Relaxed point defects in MgMoO4 (C2/m)

Each is one defect in a periodic cell, named by the atoms that it adds and removes. Nearby atoms may have rearranged, and its site needn't be the most stable one. Unless it was free, the lattice is the bulk crystal's, which may come from another functional.

One O vacancy (Mg16Mo16O63), relaxed in r2SCANh:
95
Lattice="-8.2125 0 -6.6952 2.0533 -9.2535 -6.7154 -2.0533 -9.2535 6.7154" pbc="T T T"
Mo -4.193 -9.23 -10.695
Mg -7.139 -7.566 -10.196
Mg -7.191 -10.912 -10.027
O -5.927 -5.91 -10.016
O -5.803 -12.361 -9.884
O -5.805 -9.286 -9.81
O -7.34 -7.819 -8.064
O -7.361 -10.779 -7.936
O -4.845 -13.833 -7.668
Mg -5.883 -9.256 -7.661
O -4.854 -4.666 -7.704
O 0.069 -9.025 -7.52
O -4.323 -10.584 -7.442
O -4.356 -7.907 -7.443
Mo -8.188 -6.925 -6.751
Mo -3.079 -11.528 -6.704
Mo -3.147 -6.91 -6.708
Mo -8.206 -2.29 -6.664
O -7.001 -5.876 -6.056
O -7.11 -12.877 -5.983
O -6.885 -3.18 -5.982
O -1.898 -10.543 -5.928
O -1.956 -7.877 -5.924
Mg -5.308 -13.743 -5.728
O -6.425 -9.242 -5.712
Mg -5.424 -4.566 -5.741
Mg -0.398 -9.258 -5.62
O 1.127 -7.906 -5.525
O -3.955 -15.247 -5.413
O -3.898 -12.395 -5.356
O 1.156 -10.711 -5.386
O -3.962 -5.992 -5.393
O -3.878 -3.135 -5.347
Mo -1.146 -13.883 -3.978
Mo -6.262 -9.21 -3.973
Mo -1.121 -4.652 -3.999
O -5.574 -16.915 -3.682
O -5.484 -13.814 -3.63
O -0.341 -9.26 -3.557
O -0.35 -6.14 -3.583
O -5.444 -4.561 -3.589
O -0.276 -12.465 -3.508
O -5.388 -10.629 -3.511
O -5.448 -7.748 -3.543
Mg -4.163 -15.496 -3.369
Mg -9.17 -7.552 -3.353
Mg -4.103 -6.235 -3.352
O -5.208 -1.246 -3.42
O -2.895 -17.059 -3.258
Mg -4.094 -12.168 -3.315
Mg -3.934 -2.824 -3.281
O -7.897 -5.974 -3.201
O -2.763 -13.861 -3.107
O -7.865 -12.29 -3.058
O -2.763 -10.679 -3.066
O -7.858 -9.224 -3.061
O -2.813 -7.802 -3.129
O -2.709 -4.589 -3.077
O -2.465 -1.466 -2.842
Mo -7.089 -13.796 -2.724
Mo -1.939 -9.216 -2.658
Mo -7.04 -4.56 -2.708
O -4.358 -15.297 -1.328
O -4.343 -12.441 -1.291
O -9.592 -10.528 -1.287
O -4.317 -5.989 -1.315
O -4.268 -3.176 -1.273
O -9.267 -7.678 -1.223
Mg -2.88 -13.871 -0.962
O -1.457 -15.284 -0.907
Mg -7.908 -9.203 -0.915
O -1.716 -9.182 -0.928
Mg -2.75 -4.615 -0.938
O -1.265 -6.014 -0.769
O -1.318 -12.556 -0.738
O -6.387 -10.572 -0.706
O -6.303 -7.925 -0.694
O -1.148 -3.363 -0.671
Mo -0.692 -16.799 -0.635
Mo -0.019 -11.714 0.019
Mo -5.132 -11.506 0.027
Mo -5.114 -6.89 0.012
O -3.9 -10.505 0.72
O -3.853 -7.817 0.742
O -3.41 -13.874 0.982
O -8.486 -9.431 1.016
Mg -2.319 -9.194 0.976
O -3.385 -4.61 0.996
O -0.773 -10.74 1.311
O -0.734 -7.821 1.302
O -2.333 -9.164 3.024
O -2.243 -12.519 3.155
O -2.355 -6.079 3.157
Mg -1.073 -10.854 3.374
Mo -3.914 -9.062 4.016
